Relaxed surfaces of As3Se4 (R-3m)

Miller indices refer to the conventional cell with roughly a = 3.9 Å, c = 35.4 Å. A slab's termination, or an adsorbate's site, needn't be the most stable one. Unless it was free, the lattice is the bulk crystal's, which may come from another functional.

A (0001) slab (3 As and 4 Se atoms), relaxed in RPBE:
7
Lattice="3.9081 0 0 -1.9541 3.3845 0 0 0 23.2437" pbc="T T F"
Se 0 0 6.802
As 0 2.256 8.138
Se 1.954 1.128 10.037
As 0 0 11.622
Se 0 2.256 13.207
As 1.954 1.128 15.106
Se 0 0 16.441

A (0001) slab with CO added as an adsorbate (9 As, 1 C, 1 O and 12 Se atoms), relaxed in RPBE with the first 12 atoms held:
23
Lattice="0 6.769 0 -5.8622 3.3845 0 0 0 23.2437" pbc="T T F"
Se 0 0 5.552
Se -1.954 3.385 5.552
Se -3.908 6.769 5.552
As -3.908 2.256 6.888
As 0 2.256 6.888
As -1.954 5.641 6.888
Se -1.954 1.128 8.787
Se -3.908 4.513 8.787
Se 0 4.513 8.787
As 0 0 10.372
As -1.954 3.385 10.372
As -3.908 6.769 10.372
Se -3.908 2.256 11.861
Se -0.001 2.256 11.871
Se -1.955 5.642 12.129
As -3.788 4.59 13.936
As -0.13 4.581 13.939
As -1.953 7.755 13.94
Se -1.953 3.541 15.305
Se -3.776 6.689 15.306
Se -0.136 6.695 15.305
C -4.242 9.141 19.259
O -4.959 9.243 20.14

A (0001) slab (9 As and 12 Se atoms), relaxed in RPBE with the first 12 atoms held:
21
Lattice="0 6.769 0 -5.8622 3.3845 0 0 0 23.2437" pbc="T T F"
Se 0 0 5.552
Se -1.954 3.385 5.552
Se -3.908 6.769 5.552
As -3.908 2.256 6.888
As 0 2.256 6.888
As -1.954 5.641 6.888
Se -1.954 1.128 8.787
Se -3.908 4.513 8.787
Se 0 4.513 8.787
As 0 0 10.372
As -1.954 3.385 10.372
As -3.908 6.769 10.372
Se -3.908 2.256 11.861
Se -0.001 2.256 11.871
Se -1.955 5.642 12.129
As -3.788 4.59 13.936
As -0.13 4.581 13.939
As -1.953 7.755 13.94
Se -1.953 3.541 15.305
Se -3.776 6.689 15.306
Se -0.136 6.695 15.305

A (0001) slab with CO2H added as an adsorbate (9 As, 1 C, 1 H, 2 O and 12 Se atoms), relaxed in RPBE with the first 12 atoms held:
25
Lattice="0 6.769 0 -5.8622 3.3845 0 0 0 23.2437" pbc="T T F"
Se 0 0 5.552
Se -1.954 3.385 5.552
Se -3.908 6.769 5.552
As -3.908 2.256 6.888
As 0 2.256 6.888
As -1.954 5.641 6.888
Se -1.954 1.128 8.787
Se -3.908 4.513 8.787
Se 0 4.513 8.787
As 0 0 10.372
As -1.954 3.385 10.372
As -3.908 6.769 10.372
Se -3.908 2.258 11.843
Se -5.861 5.64 11.844
Se -1.955 5.641 11.845
As -1.607 1.67 16.343
As -5.476 8.31 16.285
As -5.585 3.785 17.506
Se -1.185 3.72 17.654
Se -3.504 7.705 17.676
H -3.816 2.842 19.634
Se -0.705 6.685 19.662
O -3.778 3.316 20.494
C -5.019 3.614 20.922
O -5.27 4.022 22.024

A (0001) slab with CO2H added as an adsorbate (9 As, 1 C, 1 H, 2 O and 12 Se atoms), relaxed in RPBE with the first 12 atoms held:
25
Lattice="0 6.769 0 -5.8622 3.3845 0 0 0 23.2437" pbc="T T F"
Se 0 0 5.552
Se -1.954 3.385 5.552
Se -3.908 6.769 5.552
As -3.908 2.256 6.888
As 0 2.256 6.888
As -1.954 5.641 6.888
Se -1.954 1.128 8.787
Se -3.908 4.513 8.787
Se 0 4.513 8.787
As 0 0 10.372
As -1.954 3.385 10.372
As -3.908 6.769 10.372
Se -0.016 2.271 11.938
Se -1.938 5.656 11.938
Se -3.908 8.995 11.947
As -3.908 4.455 13.871
As -5.84 7.883 13.9
As -1.976 7.883 13.9
Se -3.908 6.691 15.173
Se -5.718 3.331 15.314
Se -2.098 3.331 15.314
C -3.908 2.883 17.379
H -3.908 4.792 17.527
O -3.908 8.551 17.851
O -3.908 4.017 18.121
